Relaxed crystal structures

HfTi3N (Pmn21), relaxed in r2SCAN:
{"group": "Pmn2_1", "cell": {"a": 5.983, "b": 5.369, "c": 4.84}, "sites": [["Hf", "2a", 0, 0.1543, 0], ["Ti", "2a", 0, 0.8193, 0.4895], ["Ti", "4b", 0.2476, 0.6409, 0.0013], ["N", "2a", 0, 0.4947, 0.2512]]}

HfZr3N (Pmn21), relaxed in r2SCAN:
{"group": "Pmn2_1", "cell": {"a": 6.534, "b": 5.662, "c": 5.19}, "sites": [["Hf", "2a", 0, 0.1755, 0], ["Zr", "2a", 0, 0.828, 0.4912], ["Zr", "4b", 0.2498, 0.3462, 0.496], ["N", "2a", 0, 0.4972, 0.2438]]}

Y3ZnN (Pnma), relaxed in r2SCAN:
{"group": "Pnma", "cell": {"a": 6.754, "b": 9.478, "c": 6.641}, "sites": [["Y", "4c", 0.0068, 0.25, 0.0819], ["Y", "8d", 0.2365, 0.041, 0.7358], ["Zn", "4c", 0.4854, 0.25, 0.9876], ["N", "4a", 0, 0, 0]]}

Y3ZnN (Pm-3m), relaxed in r2SCAN:
{"group": "Pm-3m", "cell": {"a": 4.764}, "sites": [["Y", "3c", 0, 0.5, 0.5], ["Zn", "1a", 0, 0, 0], ["N", "1b", 0.5, 0.5, 0.5]]}

Y3ZnN (Pm-3m), relaxed in PBEsol:
{"group": "Pm-3m", "cell": {"a": 4.712}, "sites": [["Y", "3c", 0, 0.5, 0.5], ["Zn", "1a", 0, 0, 0], ["N", "1b", 0.5, 0.5, 0.5]]}

Zr3ZnN (Cmcm), relaxed in r2SCAN:
{"group": "Cmcm", "cell": {"a": 3.352, "b": 11.491, "c": 8.885}, "sites": [["Zr", "4c", 0, 0.0499, 0.25], ["Zr", "8f", 0, 0.374, 0.0489], ["Zn", "4c", 0, 0.7442, 0.25], ["N", "4a", 0, 0, 0]]}

Zr3GeN (Cmcm), relaxed in r2SCAN:
{"group": "Cmcm", "cell": {"a": 3.501, "b": 11.17, "c": 8.637}, "sites": [["Zr", "4c", 0, 0.0583, 0.25], ["Zr", "8f", 0, 0.3706, 0.052], ["Ge", "4c", 0, 0.7475, 0.25], ["N", "4a", 0, 0, 0]]}
